Relaxed point defects in N3SeS4Cl5 (P21/c)

Each is one defect in a periodic cell, named by the atoms that it adds and removes. Nearby atoms may have rearranged, and its site needn't be the most stable one. Unless it was free, the lattice is the bulk crystal's, which may come from another functional.

One interstitial H atom (Cl40HN24S32Se8, charge +1), loosely relaxed in r2SCAN+rVV10:
105
Lattice="-6.3989 0 -7.8933 10.4035 0 -7.8703 0 -17.6204 0" pbc="T T T"
N 3.456 -7.768 -14.762
N 4.227 -13.727 -14.288
S 2.043 -7.741 -14.133
S 4.235 -4.532 -13.907
S 2.838 -13.306 -13.764
Cl 5.345 -10.444 -13.641
S 5.05 -16.502 -13.376
N 2.8 -4.861 -13.433
S 1.615 -5.871 -13.277
N 2.06 -14.345 -12.877
N 3.655 -16.463 -12.694
S 2.304 -15.803 -12.347
Cl 1.532 -10.391 -12.098
Cl 4.499 -7.193 -11.596
Cl 6.935 -4.971 -11.365
Cl -1.479 -4.968 -11.281
S 3.763 -1.798 -11.23
Cl -0.976 -15.709 -11.084
Cl 7.332 -15.607 -10.956
Se -1.598 -7.134 -10.791
Se 6.803 -7.117 -10.816
N 3.987 -3.277 -10.756
N 2.429 -1.127 -10.847
Cl -1.612 -9.877 -10.471
Cl 6.775 -9.864 -10.461
S 4.379 -11.709 -10.398
N 3.172 -12.691 -10.238
S 1.021 -1.114 -10.187
Cl 0.647 -7.15 -10.057
S 3.202 -4.35 -9.917
S 1.733 -13.008 -9.772
Cl 4.34 -15.876 -9.555
S 3.973 -9.834 -9.546
N 1.807 -3.945 -9.393
S 8.971 -2.984 -9.401
Cl 6.467 -1.006 -9.384
S 0.611 -2.958 -9.257
Cl -1.788 -1.107 -9.34
Se -1.764 -15.955 -8.993
N 9.346 -11.964 -9.048
N 0.948 -11.904 -8.985
Se 6.45 -15.93 -8.902
N 2.556 -9.804 -8.927
Cl -2.353 -6.884 -8.683
Cl 6.068 -6.795 -8.701
S 9.571 -10.464 -8.627
S 1.183 -10.403 -8.581
Cl -1.859 -13.805 -8.498
Cl 6.542 -13.802 -8.328
Cl 0.534 -16.07 -8.154
Cl 9.003 -16.386 -7.894
Cl -4.963 -1.537 -7.721
Cl 3.531 -1.542 -7.614
Cl -2.591 -3.841 -7.418
Cl 5.952 -3.748 -7.396
Cl -2.061 -10.733 -7.16
S -5.584 -7.14 -7.229
S 2.87 -7.119 -7.174
H 8.621 -0.003 -7.18
Cl 6.408 -10.757 -7.12
N 1.496 -7.73 -6.859
Se -2.681 -1.698 -6.91
Se 5.703 -1.613 -6.931
N -5.378 -5.638 -6.815
N 3.094 -5.622 -6.74
Cl -2.639 -16.554 -6.541
Cl 5.712 -16.498 -6.475
S -4.971 -14.708 -6.537
S 3.243 -14.571 -6.353
N 2.001 -13.639 -6.254
S 0.07 -7.725 -6.258
Cl 8.249 -1.392 -6.329
Cl -0.44 -1.713 -6.138
S 2.279 -4.542 -5.946
S 0.54 -13.376 -5.836
Cl 3.4 -10.487 -5.768
S 2.88 -16.472 -5.53
N 0.84 -4.884 -5.51
Cl -2.779 -7.73 -5.393
Cl 5.631 -7.736 -5.35
S -0.368 -5.863 -5.39
N -0.212 -14.53 -5.087
Se -2.808 -10.455 -5.051
N 1.45 -16.587 -4.953
Se 5.639 -10.479 -5.008
Cl -3.465 -1.954 -4.81
Cl 5.14 -1.913 -4.782
S 0.05 -16.018 -4.669
Cl -2.928 -12.621 -4.546
Cl 5.531 -12.636 -4.488
Cl -0.512 -10.374 -4.256
Cl 2.505 -7.21 -3.693
S 1.815 -1.762 -3.283
N 0.444 -1.116 -3.013
N 2.011 -3.247 -2.819
S 2.372 -11.737 -2.591
N 1.169 -12.723 -2.45
S -0.997 -1.15 -2.448
Cl -1.355 -7.157 -2.221
S -0.263 -13.054 -1.98
S 1.201 -4.336 -2.034
Cl 2.406 -15.959 -1.852
S 1.953 -9.874 -1.715
N -0.24 -3.977 -1.605
N 0.538 -9.852 -1.092

One interstitial H atom (Cl40HN24S32Se8, charge -1), loosely relaxed in r2SCAN+rVV10:
105
Lattice="-6.3989 0 -7.8933 10.4035 0 -7.8703 0 -17.6204 0" pbc="T T T"
N 3.535 -7.886 -14.406
N 4.04 -13.668 -14.318
S 2.09 -7.815 -13.854
S 4.233 -4.566 -13.93
S 2.602 -13.377 -13.841
Cl 5.442 -10.56 -13.783
S 4.972 -16.452 -13.523
N 2.788 -4.874 -13.488
S 1.604 -5.863 -13.275
N 1.871 -14.498 -13.022
N 3.562 -16.538 -12.888
S 2.17 -15.969 -12.558
Cl 1.422 -10.55 -12.111
Cl 7.182 -4.783 -11.808
Cl 4.438 -6.87 -11.298
Cl -1.481 -5.014 -11.216
Cl 7.398 -15.834 -11.085
Cl -0.965 -15.657 -11.114
S 3.775 -1.853 -11.124
H 7.023 -7.427 -11
N 2.452 -1.126 -10.825
Se -1.611 -7.179 -10.7
S 4.383 -11.93 -10.636
Cl 6.799 -10.178 -10.647
N 3.905 -3.341 -10.639
N 3.164 -12.889 -10.417
Cl -1.644 -9.915 -10.408
S 1.022 -1.023 -10.227
Se 6.514 -6.336 -10.132
Cl 0.645 -7.209 -9.993
S 1.76 -13.167 -9.841
S 4.059 -10.021 -9.812
S 3.032 -4.347 -9.803
Cl 4.39 -16.099 -9.71
Cl -1.778 -0.953 -9.366
N 1.639 -3.87 -9.346
S 0.492 -2.82 -9.274
Cl 6.646 -1.225 -9.318
Cl 8.693 -6.313 -9.185
N 2.688 -9.939 -9.089
Se 6.645 -16.083 -8.994
Se -1.756 -15.843 -8.999
N 1.058 -12.024 -9.029
N 9.225 -11.864 -8.996
S 9.433 -10.346 -8.651
S 1.333 -10.523 -8.65
Cl -2.372 -6.859 -8.562
Cl 6.527 -13.918 -8.522
Cl -1.809 -13.688 -8.52
Cl 5.888 -7.784 -8.386
Cl 8.929 -16.162 -8.17
Cl 0.526 -16.004 -8.167
Cl -4.908 -1.392 -7.723
Cl 3.48 -1.656 -7.633
Cl 5.893 -3.947 -7.334
Cl -2.57 -3.689 -7.299
Cl -1.857 -10.747 -7.231
S 2.818 -7.166 -7.181
Cl 6.177 -10.985 -7.057
S -5.499 -7.278 -6.889
Se 5.793 -1.771 -6.876
Se -2.649 -1.519 -6.866
N 1.476 -7.837 -6.847
N -5.325 -5.731 -6.679
N 2.986 -5.665 -6.731
Cl -2.608 -16.366 -6.569
S -5.115 -14.59 -6.566
Cl 5.792 -16.661 -6.53
S 3.456 -14.718 -6.546
N 2.296 -13.69 -6.399
S 0.057 -7.881 -6.222
Cl 8.038 -1.726 -6.138
Cl -0.392 -1.554 -6.13
S 0.898 -13.264 -5.9
S 2.144 -4.615 -5.925
S 2.978 -16.561 -5.659
Cl 3.24 -10.458 -5.62
N 0.732 -5.014 -5.444
S -0.43 -6.056 -5.301
Cl -2.671 -7.988 -5.197
Cl 5.581 -7.768 -5.183
N 0.075 -14.327 -5.091
Se -2.734 -10.569 -5.063
N 1.564 -16.515 -5.028
Se 5.489 -10.566 -4.937
Cl 5.051 -2.019 -4.758
Cl -3.421 -1.625 -4.792
S 0.234 -15.829 -4.674
Cl -2.837 -12.833 -4.727
Cl 5.312 -12.693 -4.348
Cl -0.447 -10.503 -4.2
Cl 2.492 -7.241 -3.624
S 1.889 -1.528 -3.377
N 0.482 -1.017 -3.023
N 2.257 -2.986 -2.924
S 2.288 -11.743 -2.379
S -0.926 -1.135 -2.39
N 1.077 -12.716 -2.254
S 1.56 -4.118 -2.088
Cl 2.404 -15.832 -1.873
S -0.384 -13.002 -1.851
S 1.863 -9.834 -1.618
N 0.126 -3.843 -1.619
S -1.182 -3.017 -1.499
N 0.414 -9.74 -1.079

One interstitial H atom (Cl40HN24S32Se8, atomic moments summing to 0.7 μB), loosely relaxed in r2SCAN+rVV10:
105
Lattice="-6.3989 0 -7.8933 10.4035 0 -7.8703 0 -17.6204 0" pbc="T T T"
N 3.45 -7.755 -14.771
N 4.23 -13.752 -14.268
S 2.032 -7.724 -14.15
S 4.224 -4.514 -13.92
S 2.796 -13.392 -13.813
Cl 5.363 -10.483 -13.641
N 2.793 -4.854 -13.449
S 1.598 -5.847 -13.308
S 5.124 -16.468 -13.239
N 2.033 -14.43 -12.916
N 3.702 -16.467 -12.609
S 2.309 -15.865 -12.343
Cl 1.529 -10.365 -12.112
Cl 4.488 -7.199 -11.617
Cl -1.507 -4.965 -11.302
Cl 6.91 -4.969 -11.344
S 3.756 -1.794 -11.226
Cl -0.986 -15.731 -11.078
Cl 7.849 -15.591 -10.989
N 2.406 -1.147 -10.871
Se -1.613 -7.122 -10.806
Se 6.782 -7.112 -10.815
N 3.984 -3.27 -10.741
S 4.334 -11.66 -10.476
Cl -1.606 -9.875 -10.458
Cl 6.769 -9.869 -10.461
N 3.157 -12.666 -10.298
S 1.001 -1.126 -10.218
Cl 0.639 -7.13 -10.078
S 3.202 -4.327 -9.885
S 1.746 -13.029 -9.781
S 3.936 -9.816 -9.562
Se 6.139 -15.81 -9.413
N 1.794 -3.939 -9.385
S 8.912 -2.927 -9.37
Cl 6.454 -1.041 -9.407
Cl 3.817 -16.007 -9.286
S 0.593 -2.954 -9.256
Cl -1.806 -1.1 -9.325
Se -1.763 -15.957 -8.985
N 9.361 -11.992 -9.043
N 0.962 -11.937 -8.973
N 2.529 -9.803 -8.915
Cl 6.263 -13.74 -8.706
Cl -2.357 -6.866 -8.695
Cl 6.033 -6.844 -8.71
S 9.579 -10.492 -8.617
Cl -1.85 -13.799 -8.497
S 1.178 -10.44 -8.55
Cl 0.52 -16.065 -8.168
Cl 9.115 -16.374 -7.836
Cl -4.959 -1.511 -7.672
Cl 3.486 -1.554 -7.612
Cl -2.586 -3.83 -7.398
Cl 5.923 -3.78 -7.418
H 8.685 -17.475 -7.201
S -5.59 -7.123 -7.233
S 2.84 -7.104 -7.178
Cl -2.036 -10.762 -7.146
Cl 6.389 -10.768 -7.119
N 1.468 -7.723 -6.864
Se -2.674 -1.675 -6.887
Se 5.728 -1.572 -6.922
N -5.382 -5.622 -6.822
N 3.066 -5.612 -6.738
Cl -2.607 -16.556 -6.525
S -4.938 -14.702 -6.46
Cl 5.775 -16.637 -6.372
S 3.476 -14.7 -6.294
S 0.042 -7.713 -6.258
Cl 8.139 -1.522 -6.254
N 2.258 -13.732 -6.212
Cl -0.422 -1.699 -6.133
S 2.261 -4.525 -5.944
S 0.801 -13.38 -5.841
Cl 3.391 -10.479 -5.753
S 3 -16.591 -5.517
N 0.825 -4.877 -5.5
Cl -2.788 -7.722 -5.393
Cl 5.619 -7.728 -5.362
S -0.385 -5.851 -5.381
N -0.055 -14.487 -5.131
N 1.536 -16.605 -5.007
Se -2.788 -10.487 -5.042
Se 5.639 -10.469 -5.01
Cl 5.091 -1.951 -4.784
Cl -3.439 -1.947 -4.781
S 0.15 -15.999 -4.743
Cl -2.882 -12.629 -4.502
Cl 5.546 -12.624 -4.486
Cl -0.5 -10.369 -4.24
Cl 2.485 -7.214 -3.692
S 1.757 -1.688 -3.258
N 0.383 -1.061 -2.966
N 1.972 -3.179 -2.81
S 2.395 -11.728 -2.57
N 1.198 -12.715 -2.428
S -1.06 -1.081 -2.403
Cl -1.375 -7.157 -2.212
S -0.23 -13.075 -1.971
S 1.154 -4.264 -2.025
Cl 2.385 -15.947 -1.835
S 1.963 -9.868 -1.689
N -0.284 -3.908 -1.591
N 0.542 -9.867 -1.074
